Relaxed structures from a DFT study of NiCp2 adsorbed on Ni/Si-terminated NiSi(111) precovered with 1.3 (Cp) per nm²

They can include metastable forms and reference structures, such as a clean host or a free molecule. Learned potentials proposed many of the starting structures, and made any amorphous part.

A slab (C20H20Ni57Si64), relaxed in rev-vdW-DF2 with the first 68 atoms held:
161
Lattice="12.7812 0 0 -2.3901 12.0786 0 0 0 27.5" pbc="T T F"
Si 12.391 1.375 6
Si 5.402 4.395 6
Si 11.195 7.415 6
Si 4.207 10.434 6
Ni 7.761 0.351 6.214
Ni 0.773 3.371 6.214
Ni 6.566 6.391 6.214
Ni -0.422 9.41 6.214
Si 2.795 2.331 6.349
Si 8.588 5.351 6.349
Si 1.6 8.37 6.349
Si 7.393 11.39 6.349
Si 8.068 2.721 6.425
Si 1.08 5.741 6.425
Si 6.873 8.76 6.425
Si -0.115 11.78 6.425
Ni 10.09 1.681 6.56
Ni 3.102 4.701 6.56
Ni 8.895 7.721 6.56
Ni 1.907 10.74 6.56
Si 5.46 0.657 6.774
Si 11.253 3.677 6.774
Si 4.265 6.697 6.774
Si 10.058 9.716 6.774
Ni 4.741 2.824 7.511
Ni 10.534 5.844 7.511
Ni 3.546 8.863 7.511
Ni 9.339 11.883 7.511
Ni 1.213 1.257 7.78
Ni 7.007 4.277 7.78
Ni 0.018 7.296 7.78
Ni 5.811 10.316 7.78
Si 7.483 0.404 8.517
Si 0.494 3.424 8.517
Si 6.288 6.443 8.517
Si -0.701 9.463 8.517
Ni 8.646 2.4 8.731
Ni 1.658 5.42 8.731
Ni 7.451 8.439 8.731
Ni 0.463 11.459 8.731
Si 10.668 1.36 8.866
Si 3.16 1.75 8.942
Si 3.68 4.379 8.866
Si 8.953 4.77 8.942
Si 9.473 7.399 8.866
Si 1.965 7.789 8.942
Si 2.485 10.419 8.866
Si 7.758 10.809 8.942
Ni 5.182 0.71 9.077
Ni 10.975 3.73 9.077
Ni 3.987 6.749 9.077
Ni 9.78 9.769 9.077
Si 6.345 2.706 9.291
Si -0.643 5.725 9.291
Si 5.15 8.745 9.291
Si -1.838 11.765 9.291
Ni -0.167 1.853 10.028
Ni 5.627 4.873 10.028
Ni -1.362 7.892 10.028
Ni 4.432 10.912 10.028
Ni 9.087 0.286 10.296
Ni 2.099 3.305 10.296
Ni 7.892 6.325 10.296
Ni 0.903 9.345 10.296
Si 8.368 2.453 11.033
Si 1.38 5.472 11.033
Si 7.173 8.492 11.033
Si 0.185 11.512 11.033
Ni 9.545 4.459 11.218
Ni 2.538 7.488 11.243
Ni 8.336 10.485 11.225
Ni 3.727 1.448 11.256
Si 5.774 0.389 11.398
Si 11.047 0.734 11.443
Si 11.537 3.386 11.385
Si 4.042 3.824 11.43
Si 4.574 6.444 11.409
Si 9.854 6.79 11.442
Si 10.33 9.42 11.393
Si 2.857 9.842 11.456
Ni 6.062 2.747 11.578
Ni -0.903 5.736 11.563
Ni 4.885 8.789 11.599
Ni -2.098 11.764 11.56
Si 1.44 1.719 11.821
Si 7.263 4.733 11.754
Si 0.269 7.757 11.823
Si 6.053 10.799 11.771
Ni 7.7 0.899 12.55
Ni 0.658 3.909 12.615
Ni -0.541 9.942 12.611
Ni 6.437 6.944 12.684
Ni 9.947 2.245 12.799
Ni 2.973 5.419 12.793
Ni 8.728 8.295 12.818
Ni 1.774 11.463 12.78
Si 3.401 1.411 13.635
Ni 4.526 3.456 13.639
Si 9.242 4.277 13.622
Si 2.26 7.488 13.628
Si 8.008 10.359 13.633
Ni 11.628 0.334 13.659
Ni 10.432 6.363 13.654
Ni 3.389 9.567 13.672
Si 11.825 2.712 13.918
Ni 6.877 4.572 13.914
Si 10.628 8.744 13.929
Ni 5.674 10.802 13.942
Si 6.446 2.331 13.961
Si 3.707 11.922 14.032
Ni 1.111 1.711 14.073
Si -0.176 5.518 14.06
Si 4.878 5.715 14.083
Si 8.209 6.446 14.117
Ni -0.074 7.755 14.056
Si 5.486 8.584 14.059
Si -1.389 11.549 14.057
Si 9.404 0.512 14.224
Si 2.361 3.768 14.202
Si 1.184 9.792 14.183
C 12.006 3.337 15.737
C 10.826 9.38 15.745
C 0.15 4.587 15.768
C -1.026 10.628 15.761
C 1.601 4.03 15.938
C 4.76 6.463 15.902
C 5.322 7.906 15.911
C 0.425 10.073 15.92
C 0.102 2.189 16.17
H 3.702 6.414 16.203
C -1.074 8.236 16.175
C 1.417 2.57 16.273
H 11.06 3.445 16.287
C 0.241 8.618 16.271
H 4.611 8.642 16.321
H 9.887 9.495 16.306
H 12.481 1.219 16.464
H 11.311 7.263 16.468
H -0.102 5.251 16.614
H 1.05 7.99 16.648
H 1.055 10.645 16.618
H -1.27 11.297 16.605
H 2.223 1.943 16.657
H 2.219 4.592 16.655
C 6.578 7.805 16.724
C 5.696 5.72 16.819
H 7.278 8.641 16.807
C 6.939 6.431 16.93
H 5.612 4.641 16.97
H 7.923 6.023 17.164
Ni 5.831 6.96 18.398
H 3.561 8.487 19.239
C 4.394 7.895 19.609
H 3.573 5.808 19.667
C 4.405 6.489 19.832
H 6.032 9.416 19.84
C 5.703 8.383 19.927
C 5.699 6.12 20.348
C 6.491 7.293 20.421
H 6.008 5.115 20.624
H 7.523 7.353 20.755

A slab (C20H20Ni57Si64), relaxed in rev-vdW-DF2 with the first 68 atoms held:
161
Lattice="12.7812 0 0 -2.3901 12.0786 0 0 0 27.5" pbc="T T F"
Si 12.391 1.375 6
Si 5.402 4.395 6
Si 11.195 7.415 6
Si 4.207 10.434 6
Ni 7.761 0.351 6.214
Ni 0.773 3.371 6.214
Ni 6.566 6.391 6.214
Ni -0.422 9.41 6.214
Si 2.795 2.331 6.349
Si 8.588 5.351 6.349
Si 1.6 8.37 6.349
Si 7.393 11.39 6.349
Si 8.068 2.721 6.425
Si 1.08 5.741 6.425
Si 6.873 8.76 6.425
Si -0.115 11.78 6.425
Ni 10.09 1.681 6.56
Ni 3.102 4.701 6.56
Ni 8.895 7.721 6.56
Ni 1.907 10.74 6.56
Si 5.46 0.657 6.774
Si 11.253 3.677 6.774
Si 4.265 6.697 6.774
Si 10.058 9.716 6.774
Ni 4.741 2.824 7.511
Ni 10.534 5.844 7.511
Ni 3.546 8.863 7.511
Ni 9.339 11.883 7.511
Ni 1.213 1.257 7.78
Ni 7.007 4.277 7.78
Ni 0.018 7.296 7.78
Ni 5.811 10.316 7.78
Si 7.483 0.404 8.517
Si 0.494 3.424 8.517
Si 6.288 6.443 8.517
Si -0.701 9.463 8.517
Ni 8.646 2.4 8.731
Ni 1.658 5.42 8.731
Ni 7.451 8.439 8.731
Ni 0.463 11.459 8.731
Si 10.668 1.36 8.866
Si 3.16 1.75 8.942
Si 3.68 4.379 8.866
Si 8.953 4.77 8.942
Si 9.473 7.399 8.866
Si 1.965 7.789 8.942
Si 2.485 10.419 8.866
Si 7.758 10.809 8.942
Ni 5.182 0.71 9.077
Ni 10.975 3.73 9.077
Ni 3.987 6.749 9.077
Ni 9.78 9.769 9.077
Si 6.345 2.706 9.291
Si -0.643 5.725 9.291
Si 5.15 8.745 9.291
Si -1.838 11.765 9.291
Ni -0.167 1.853 10.028
Ni 5.627 4.873 10.028
Ni -1.362 7.892 10.028
Ni 4.432 10.912 10.028
Ni 9.087 0.286 10.296
Ni 2.099 3.305 10.296
Ni 7.892 6.325 10.296
Ni 0.903 9.345 10.296
Si 8.368 2.453 11.033
Si 1.38 5.472 11.033
Si 7.173 8.492 11.033
Si 0.185 11.512 11.033
Ni 3.733 1.426 11.231
Ni 2.563 7.493 11.242
Ni 9.51 4.477 11.261
Ni 8.318 10.503 11.26
Si 5.723 0.353 11.403
Si 11.55 3.413 11.397
Si 4.055 3.758 11.443
Si 4.541 6.405 11.391
Si 10.354 9.458 11.391
Si 2.862 9.816 11.448
Si 11.02 0.799 11.47
Si 9.821 6.86 11.457
Ni -2.147 11.815 11.528
Ni 6.082 2.703 11.559
Ni -0.931 5.772 11.588
Ni 4.882 8.76 11.577
Si 0.29 7.738 11.7
Si 1.449 1.717 11.794
Si 7.224 4.748 11.823
Si 6.047 10.779 11.827
Ni 0.712 3.882 12.535
Ni 7.634 0.883 12.616
Ni 6.429 6.941 12.624
Ni -0.512 9.918 12.569
Ni 9.941 2.407 12.806
Ni 2.942 5.271 12.805
Ni 1.726 11.287 12.828
Ni 8.831 8.492 12.871
Si 3.436 1.285 13.634
Si 9.175 4.453 13.637
Ni 11.558 0.475 13.698
Ni 4.64 3.349 13.651
Ni 10.289 6.499 13.669
Si 2.237 7.334 13.651
Ni 3.353 9.385 13.676
Si 8.023 10.496 13.664
Ni -0.104 7.421 13.798
Si -1.543 11.578 13.767
Si 4.809 5.726 13.934
Si 3.608 11.752 13.944
Ni 1.096 1.701 14.004
Si 11.901 2.819 14.012
Si -0.66 5.242 13.979
Si 6.797 2.496 14.056
Ni 6.887 4.742 14.071
Si 5.515 8.529 14.072
Si 10.849 8.793 14.119
Ni 5.692 10.767 14.06
Si 9.344 0.725 14.196
Si 2.419 3.521 14.207
Si 8.117 6.82 14.21
Si 1.035 9.485 14.245
C 6.202 0.333 15.752
C 7.139 1.575 15.763
C 4.986 6.34 15.757
C 5.887 7.606 15.779
C 8.586 1.009 15.932
C 7.348 7.076 15.946
C -1.395 9.343 15.973
C 0.142 9.706 16.003
C 5.883 5.211 16.195
C 4.683 11.265 16.197
H 5.262 0.459 16.308
C 7.189 5.617 16.296
H 4.036 6.433 16.303
H -2.016 10.199 16.282
H 0.299 10.764 16.276
C 5.999 11.637 16.292
H 5.501 4.232 16.485
H 4.28 10.294 16.488
H 9.217 1.58 16.628
H 6.898 2.248 16.604
H 5.628 8.268 16.624
H 8.01 5.003 16.672
H 7.957 7.66 16.652
H 6.805 11.004 16.669
C -1.486 8.177 16.923
H 10.373 7.598 17.024
C 0.698 8.734 17.012
C -0.191 7.621 17.174
H 1.774 8.667 17.196
H 0.058 6.598 17.457
Ni -0.569 8.896 18.555
H 10.53 11.093 19.211
H 0.426 11.387 19.471
C -1.563 10.372 19.645
C -0.159 10.525 19.78
H 9.872 8.651 20.192
C 10.873 9.075 20.165
C 0.36 9.333 20.408
H 1.404 9.148 20.647
C -0.727 8.462 20.677
H -0.665 7.48 21.138

A slab (C20H20Ni57Si64), relaxed in rev-vdW-DF2 with the first 68 atoms held:
161
Lattice="12.7812 0 0 -2.3901 12.0786 0 0 0 27.5" pbc="T T F"
Si 12.391 1.375 6
Si 5.402 4.395 6
Si 11.195 7.415 6
Si 4.207 10.434 6
Ni 7.761 0.351 6.214
Ni 0.773 3.371 6.214
Ni 6.566 6.391 6.214
Ni -0.422 9.41 6.214
Si 2.795 2.331 6.349
Si 8.588 5.351 6.349
Si 1.6 8.37 6.349
Si 7.393 11.39 6.349
Si 8.068 2.721 6.425
Si 1.08 5.741 6.425
Si 6.873 8.76 6.425
Si -0.115 11.78 6.425
Ni 10.09 1.681 6.56
Ni 3.102 4.701 6.56
Ni 8.895 7.721 6.56
Ni 1.907 10.74 6.56
Si 5.46 0.657 6.774
Si 11.253 3.677 6.774
Si 4.265 6.697 6.774
Si 10.058 9.716 6.774
Ni 4.741 2.824 7.511
Ni 10.534 5.844 7.511
Ni 3.546 8.863 7.511
Ni 9.339 11.883 7.511
Ni 1.213 1.257 7.78
Ni 7.007 4.277 7.78
Ni 0.018 7.296 7.78
Ni 5.811 10.316 7.78
Si 7.483 0.404 8.517
Si 0.494 3.424 8.517
Si 6.288 6.443 8.517
Si -0.701 9.463 8.517
Ni 8.646 2.4 8.731
Ni 1.658 5.42 8.731
Ni 7.451 8.439 8.731
Ni 0.463 11.459 8.731
Si 10.668 1.36 8.866
Si 3.16 1.75 8.942
Si 3.68 4.379 8.866
Si 8.953 4.77 8.942
Si 9.473 7.399 8.866
Si 1.965 7.789 8.942
Si 2.485 10.419 8.866
Si 7.758 10.809 8.942
Ni 5.182 0.71 9.077
Ni 10.975 3.73 9.077
Ni 3.987 6.749 9.077
Ni 9.78 9.769 9.077
Si 6.345 2.706 9.291
Si -0.643 5.725 9.291
Si 5.15 8.745 9.291
Si -1.838 11.765 9.291
Ni -0.167 1.853 10.028
Ni 5.627 4.873 10.028
Ni -1.362 7.892 10.028
Ni 4.432 10.912 10.028
Ni 9.087 0.286 10.296
Ni 2.099 3.305 10.296
Ni 7.892 6.325 10.296
Ni 0.903 9.345 10.296
Si 8.368 2.453 11.033
Si 1.38 5.472 11.033
Si 7.173 8.492 11.033
Si 0.185 11.512 11.033
Ni 3.733 1.449 11.242
Ni 9.531 4.446 11.225
Ni 8.35 10.498 11.216
Ni 2.532 7.488 11.256
Si 5.77 0.405 11.409
Si 11.048 0.75 11.444
Si 11.524 3.38 11.393
Si 4.579 6.429 11.398
Si 9.852 6.773 11.443
Si 10.342 9.426 11.385
Si 2.848 9.863 11.429
Si 4.052 3.803 11.456
Ni 6.081 2.749 11.599
Ni -0.903 5.725 11.56
Ni 4.868 8.787 11.578
Ni -2.099 11.775 11.563
Si 1.464 1.718 11.823
Si 7.248 4.76 11.771
Si 0.245 7.758 11.821
Si 6.068 10.774 11.755
Ni 6.505 6.939 12.55
Ni 0.654 3.902 12.611
Ni -0.538 9.948 12.614
Ni 7.632 0.905 12.685
Ni 9.922 2.254 12.819
Ni 2.969 5.424 12.78
Ni 8.752 8.285 12.799
Ni 1.778 11.457 12.79
Si 3.454 1.448 13.626
Si 9.204 4.319 13.633
Si 2.206 7.45 13.635
Ni 3.331 9.495 13.638
Si 8.046 10.319 13.62
Ni 11.626 0.324 13.655
Ni 4.584 3.527 13.671
Ni 10.433 6.373 13.659
Si 11.822 2.705 13.929
Ni 6.869 4.762 13.942
Si 10.63 8.752 13.918
Ni 5.682 10.613 13.916
Si 4.902 5.883 14.031
Si 5.252 8.372 13.961
Si 9.402 0.409 14.126
Ni 1.121 1.715 14.056
Si 6.682 2.544 14.06
Si -0.194 5.509 14.057
Ni -0.084 7.751 14.073
Si -1.373 11.558 14.06
Si 3.682 11.753 14.081
Si 2.379 3.753 14.183
Si 8.209 6.551 14.223
Si 1.165 9.807 14.201
C 12.021 3.341 15.745
C 10.81 9.377 15.737
C 0.169 4.589 15.761
C -1.045 10.626 15.768
C 5.936 0.423 15.897
C 6.5 1.866 15.912
C 1.621 4.034 15.92
C 0.406 10.07 15.937
H 4.874 0.377 16.183
C 0.122 2.196 16.175
C -1.094 8.229 16.17
C 1.436 2.579 16.271
H 5.783 2.602 16.311
H 11.083 3.456 16.307
C 0.221 8.609 16.273
H 9.864 9.484 16.287
H 12.507 1.224 16.469
H 11.285 7.259 16.464
H 2.246 1.95 16.648
H 2.25 4.606 16.617
H -0.075 5.257 16.605
H -1.298 11.29 16.613
C 7.743 1.764 16.745
H 1.028 7.982 16.656
H 1.024 10.632 16.654
H 8.442 2.599 16.839
C 4.467 11.758 16.827
C 8.098 0.39 16.959
H 4.38 10.679 16.977
H 6.687 12.061 17.211
Ni 6.96 0.922 18.404
H 4.718 2.518 19.189
C 5.519 1.895 19.579
H 2.236 11.916 19.594
C 5.475 0.488 19.79
C 6.834 2.336 19.942
H 7.2 3.358 19.874
C 6.741 0.072 20.34
C 7.569 1.217 20.449
H 4.618 11.133 20.615
H 8.591 1.239 20.816

A slab (C20H20Ni57Si64), relaxed in rev-vdW-DF2 with the first 68 atoms held:
161
Lattice="12.7812 0 0 -2.3901 12.0786 0 0 0 27.5" pbc="T T F"
Si 12.391 1.375 6
Si 5.402 4.395 6
Si 11.195 7.415 6
Si 4.207 10.434 6
Ni 7.761 0.351 6.214
Ni 0.773 3.371 6.214
Ni 6.566 6.391 6.214
Ni -0.422 9.41 6.214
Si 2.795 2.331 6.349
Si 8.588 5.351 6.349
Si 1.6 8.37 6.349
Si 7.393 11.39 6.349
Si 8.068 2.721 6.425
Si 1.08 5.741 6.425
Si 6.873 8.76 6.425
Si -0.115 11.78 6.425
Ni 10.09 1.681 6.56
Ni 3.102 4.701 6.56
Ni 8.895 7.721 6.56
Ni 1.907 10.74 6.56
Si 5.46 0.657 6.774
Si 11.253 3.677 6.774
Si 4.265 6.697 6.774
Si 10.058 9.716 6.774
Ni 4.741 2.824 7.511
Ni 10.534 5.844 7.511
Ni 3.546 8.863 7.511
Ni 9.339 11.883 7.511
Ni 1.213 1.257 7.78
Ni 7.007 4.277 7.78
Ni 0.018 7.296 7.78
Ni 5.811 10.316 7.78
Si 7.483 0.404 8.517
Si 0.494 3.424 8.517
Si 6.288 6.443 8.517
Si -0.701 9.463 8.517
Ni 8.646 2.4 8.731
Ni 1.658 5.42 8.731
Ni 7.451 8.439 8.731
Ni 0.463 11.459 8.731
Si 10.668 1.36 8.866
Si 3.16 1.75 8.942
Si 3.68 4.379 8.866
Si 8.953 4.77 8.942
Si 9.473 7.399 8.866
Si 1.965 7.789 8.942
Si 2.485 10.419 8.866
Si 7.758 10.809 8.942
Ni 5.182 0.71 9.077
Ni 10.975 3.73 9.077
Ni 3.987 6.749 9.077
Ni 9.78 9.769 9.077
Si 6.345 2.706 9.291
Si -0.643 5.725 9.291
Si 5.15 8.745 9.291
Si -1.838 11.765 9.291
Ni -0.167 1.853 10.028
Ni 5.627 4.873 10.028
Ni -1.362 7.892 10.028
Ni 4.432 10.912 10.028
Ni 9.087 0.286 10.296
Ni 2.099 3.305 10.296
Ni 7.892 6.325 10.296
Ni 0.903 9.345 10.296
Si 8.368 2.453 11.033
Si 1.38 5.472 11.033
Si 7.173 8.492 11.033
Si 0.185 11.512 11.033
Ni 3.733 1.448 11.242
Ni 9.531 4.446 11.225
Ni 8.35 10.498 11.217
Ni 2.532 7.488 11.256
Si 5.769 0.405 11.41
Si 11.048 0.75 11.443
Si 11.524 3.38 11.393
Si 4.579 6.429 11.398
Si 9.852 6.773 11.443
Si 10.342 9.426 11.385
Si 2.848 9.863 11.43
Si 4.052 3.803 11.455
Ni 6.08 2.75 11.599
Ni -0.903 5.725 11.56
Ni 4.868 8.787 11.578
Ni -2.098 11.775 11.563
Si 1.464 1.718 11.823
Si 7.248 4.76 11.77
Si 0.245 7.758 11.821
Si 6.068 10.773 11.755
Ni 6.505 6.939 12.55
Ni 0.653 3.903 12.611
Ni -0.537 9.948 12.615
Ni 7.632 0.905 12.685
Ni 9.922 2.255 12.819
Ni 2.969 5.424 12.78
Ni 8.752 8.285 12.799
Ni 1.779 11.458 12.792
Si 3.454 1.449 13.626
Si 9.203 4.319 13.633
Si 2.206 7.451 13.635
Ni 3.331 9.495 13.639
Si 8.047 10.319 13.62
Ni 11.626 0.324 13.655
Ni 4.583 3.528 13.67
Ni 10.433 6.374 13.659
Si 11.822 2.705 13.929
Ni 6.869 4.763 13.941
Si 10.63 8.752 13.918
Ni 5.683 10.612 13.916
Si 4.902 5.883 14.032
Si 5.252 8.371 13.962
Si 9.403 0.408 14.125
Ni 1.121 1.716 14.056
Si 6.679 2.545 14.057
Si -0.194 5.51 14.057
Ni -0.084 7.751 14.073
Si -1.372 11.558 14.06
Si 3.684 11.753 14.084
Si 2.378 3.754 14.183
Si 8.209 6.552 14.223
Si 1.166 9.808 14.202
C 12.021 3.341 15.745
C 10.811 9.377 15.737
C 0.169 4.589 15.761
C -1.045 10.626 15.769
C 5.943 0.425 15.9
C 6.498 1.871 15.909
C 1.62 4.034 15.92
C 0.406 10.07 15.938
H 4.881 0.373 16.191
C 0.121 2.196 16.175
C -1.093 8.229 16.17
C 1.436 2.579 16.27
H 5.777 2.604 16.306
H 11.082 3.456 16.307
C 0.222 8.61 16.273
H 9.865 9.484 16.287
H 12.506 1.224 16.468
H 11.286 7.259 16.464
H 2.246 1.95 16.646
H 2.25 4.605 16.618
H -0.075 5.257 16.605
H -1.297 11.29 16.614
C 7.744 1.78 16.738
H 1.028 7.982 16.656
H 1.024 10.631 16.656
H 8.439 2.62 16.825
C 4.481 11.769 16.83
C 8.109 0.409 16.956
H 4.401 10.69 16.985
H 9.091 0.007 17.206
Ni 6.975 0.944 18.403
H 4.27 1.307 19.253
H 5.979 3.404 19.409
C 5.297 1.279 19.61
C 6.192 2.378 19.697
C 6.006 0.112 20.059
H 3.215 11.181 20.1
C 7.439 1.901 20.242
H 8.319 2.51 20.433
C 7.31 0.511 20.489
H 5.686 11.932 20.892

A slab (C20H20Ni57Si64, net moment 1.9 μB), relaxed in rev-vdW-DF2 with the first 68 atoms held:
161
Lattice="12.7812 0 0 -2.3901 12.0786 0 0 0 27.5" pbc="T T F"
Si 12.391 1.375 6
Si 5.402 4.395 6
Si 11.195 7.415 6
Si 4.207 10.434 6
Ni 7.761 0.351 6.214
Ni 0.773 3.371 6.214
Ni 6.566 6.391 6.214
Ni -0.422 9.41 6.214
Si 2.795 2.331 6.349
Si 8.588 5.351 6.349
Si 1.6 8.37 6.349
Si 7.393 11.39 6.349
Si 8.068 2.721 6.425
Si 1.08 5.741 6.425
Si 6.873 8.76 6.425
Si -0.115 11.78 6.425
Ni 10.09 1.681 6.56
Ni 3.102 4.701 6.56
Ni 8.895 7.721 6.56
Ni 1.907 10.74 6.56
Si 5.46 0.657 6.774
Si 11.253 3.677 6.774
Si 4.265 6.697 6.774
Si 10.058 9.716 6.774
Ni 4.741 2.824 7.511
Ni 10.534 5.844 7.511
Ni 3.546 8.863 7.511
Ni 9.339 11.883 7.511
Ni 1.213 1.257 7.78
Ni 7.007 4.277 7.78
Ni 0.018 7.296 7.78
Ni 5.811 10.316 7.78
Si 7.483 0.404 8.517
Si 0.494 3.424 8.517
Si 6.288 6.443 8.517
Si -0.701 9.463 8.517
Ni 8.646 2.4 8.731
Ni 1.658 5.42 8.731
Ni 7.451 8.439 8.731
Ni 0.463 11.459 8.731
Si 10.668 1.36 8.866
Si 3.16 1.75 8.942
Si 3.68 4.379 8.866
Si 8.953 4.77 8.942
Si 9.473 7.399 8.866
Si 1.965 7.789 8.942
Si 2.485 10.419 8.866
Si 7.758 10.809 8.942
Ni 5.182 0.71 9.077
Ni 10.975 3.73 9.077
Ni 3.987 6.749 9.077
Ni 9.78 9.769 9.077
Si 6.345 2.706 9.291
Si -0.643 5.725 9.291
Si 5.15 8.745 9.291
Si -1.838 11.765 9.291
Ni -0.167 1.853 10.028
Ni 5.627 4.873 10.028
Ni -1.362 7.892 10.028
Ni 4.432 10.912 10.028
Ni 9.087 0.286 10.296
Ni 2.099 3.305 10.296
Ni 7.892 6.325 10.296
Ni 0.903 9.345 10.296
Si 8.368 2.453 11.033
Si 1.38 5.472 11.033
Si 7.173 8.492 11.033
Si 0.185 11.512 11.033
Ni 3.738 1.432 11.226
Ni 9.528 4.441 11.237
Ni 8.327 10.509 11.247
Ni 2.53 7.49 11.285
Si 5.761 0.4 11.381
Si 11.554 3.378 11.406
Si 4.54 6.391 11.413
Si 9.82 6.82 11.427
Si 10.333 9.452 11.39
Si 2.853 9.849 11.386
Si 11.051 0.761 11.487
Si 4.05 3.774 11.509
Ni -0.944 5.735 11.538
Ni 6.088 2.738 11.586
Ni 4.859 8.759 11.551
Ni -2.094 11.802 11.599
Si 1.456 1.737 11.772
Si 7.233 4.754 11.778
Si 0.24 7.737 11.846
Si 6.06 10.76 11.843
Ni 0.706 3.917 12.541
Ni 6.487 6.918 12.516
Ni 7.663 0.877 12.614
Ni -0.547 9.938 12.618
Ni 9.957 2.353 12.806
Ni 8.719 8.35 12.823
Ni 1.745 11.389 12.763
Ni 2.978 5.349 12.864
Si 3.445 1.341 13.633
Si 9.169 4.369 13.626
Ni 10.293 6.446 13.621
Ni 3.311 9.443 13.572
Si 8.058 10.456 13.645
Ni 11.631 0.431 13.727
Ni 4.658 3.412 13.738
Si 2.18 7.394 13.671
Si -0.552 5.352 13.892
Si 5.27 8.367 13.908
Si 10.63 8.767 13.929
Si 3.659 11.76 13.912
Ni 1.09 1.732 13.953
Si 11.889 2.83 14.031
Ni 6.867 4.736 13.971
Si 4.914 5.861 14.037
Si 6.833 2.503 14.104
Ni -0.126 7.624 14.108
Ni 5.698 10.641 14.084
Si -1.376 11.586 14.102
Si 9.386 0.64 14.187
Si 2.411 3.542 14.169
Si 8.105 6.611 14.249
Si 1.145 9.721 14.194
C 6.227 0.292 15.734
C 10.805 9.379 15.749
C 7.186 1.516 15.771
C -1.033 10.613 15.779
C 8.62 0.917 15.92
C 0.406 10.026 15.932
C -1.125 8.222 16.211
C 4.681 11.2 16.172
H 5.285 0.434 16.284
H 0.928 4.921 16.277
C 0.194 8.58 16.309
H 9.85 9.511 16.278
C 6.006 11.545 16.269
H 3.31 6.187 16.522
H 11.243 7.26 16.515
H 4.26 10.237 16.461
H 9.265 1.469 16.618
H 6.961 2.172 16.629
H 4.627 2.981 16.597
H 1.047 10.596 16.622
H -1.266 11.279 16.628
H 0.986 7.94 16.703
H 6.794 10.896 16.654
H 2.265 1.701 16.824
C 1.371 5.276 17.206
C 2.624 5.951 17.335
C 4.125 2.737 17.534
C 2.873 2.061 17.654
Ni 2.695 4.079 18.419
C 0.808 5.133 18.508
H -0.137 4.649 18.743
C 2.833 6.223 18.72
C 4.563 3.091 18.845
C 2.535 2.002 19.038
H 5.475 3.631 19.089
H 3.706 6.709 19.149
C 1.713 5.716 19.446
H 1.63 1.568 19.456
C 3.579 2.639 19.776
H 1.579 5.756 20.523
H 3.611 2.77 20.854
